Relaxed surfaces of Cu2Ti3O7 (P21/c)

Miller indices refer to the conventional cell with roughly a = 3.7 Å, b = 9.2 Å, c = 17.4 Å, beta = 90.2°. A slab's termination, or an adsorbate's site, needn't be the most stable one. Unless it was free, the lattice is the bulk crystal's, which may come from another functional.

A (001) slab with H2O added as an adsorbate (Cu16H2O57Ti24), relaxed in r2SCAN with the first 28 atoms held:
99
Lattice="7.4683 0 0 0 9.3195 0 0 0 31.3476" pbc="T T F"
O 3.336 1.394 6.48
O 7.069 1.394 6.479
Cu 0.274 3.048 6.878
Cu 4.006 3.049 6.878
Cu 2.369 4.772 7.03
Cu 6.103 4.768 7.031
Cu 0.17 9.126 7.224
Cu 3.904 9.125 7.225
O 0.53 4.936 7.276
O 4.263 4.938 7.275
Cu 2.051 1.509 7.791
Cu 5.784 1.51 7.79
O 0.745 7.745 8.339
O 4.479 7.745 8.339
Ti 0.787 5.808 8.991
Ti 4.521 5.808 8.991
O 0.826 1.358 9.228
O 4.561 1.358 9.228
O 2.641 6.024 9.459
O 6.375 6.024 9.459
O 0.767 4.109 9.83
O 4.501 4.109 9.83
Ti 0.786 8.882 9.822
Ti 4.52 8.882 9.822
O 2.655 8.782 10.343
O 6.389 8.782 10.343
Ti 0.786 2.619 10.724
Ti 4.52 2.619 10.724
O 0.779 6.982 10.868
O 4.513 6.981 10.867
O 2.657 2.294 11.209
O 6.392 2.295 11.209
Ti 2.649 6.694 11.37
Ti 6.383 6.693 11.37
O 4.519 0.515 11.749
O 0.785 0.515 11.75
O 2.673 5.188 12.228
O 6.409 5.188 12.23
Ti 2.656 0.43 12.266
Ti 6.389 0.427 12.265
O 0.8 3.282 12.637
O 4.533 3.284 12.634
O 2.606 7.945 12.863
O 6.339 7.943 12.863
Ti 2.652 3.501 13.096
Ti 6.386 3.498 13.093
O 2.706 1.521 13.743
O 6.434 1.521 13.739
Cu 1.78 8.077 14.498
Cu 5.519 8.07 14.502
O 6.342 4.133 14.785
O 2.618 4.15 14.785
Cu 3.666 0.558 14.972
Cu 7.391 0.559 14.968
Cu 3.464 5.431 15.787
Cu 7.16 5.428 15.787
O 0.859 8.665 15.971
O 4.611 8.67 15.979
Cu 1.614 3.68 16.234
Cu 5.344 3.652 16.236
O 0.546 6.314 17.143
O 4.341 6.31 17.137
Ti 0.735 8.244 17.735
Ti 4.469 8.244 17.742
O 0.703 3.544 17.818
O 4.431 3.536 17.82
O 0.666 0.756 18.238
O 4.31 0.752 18.239
O 2.533 8.065 18.3
O 6.269 8.129 18.356
Ti 0.653 5.273 18.642
Ti 4.396 5.268 18.639
O 2.525 5.314 19.11
O 6.258 5.298 19.134
Ti 0.682 2.206 19.162
Ti 4.356 2.2 19.166
O 2.523 2.426 19.731
O 6.258 2.363 19.673
O 0.66 7.08 19.709
O 4.413 7.081 19.702
Ti 2.537 7.336 20.255
Ti 6.27 7.371 20.294
O 0.644 4.168 20.427
O 4.395 4.167 20.425
O 0.676 1.373 21.003
O 4.377 1.372 21.002
Ti 2.521 4.351 21.018
Ti 6.253 4.358 21.023
O 2.532 8.795 21.212
Ti 6.26 1.403 21.318
O 6.257 8.801 21.323
Ti 2.521 1.389 21.453
O 2.535 6.021 21.625
O 6.258 6.011 21.64
O 2.528 3.048 22.3
O 6.251 2.953 22.274
O 2.647 0.728 23.492
H 3.009 9.162 23.618
H 3.05 1.35 24.107
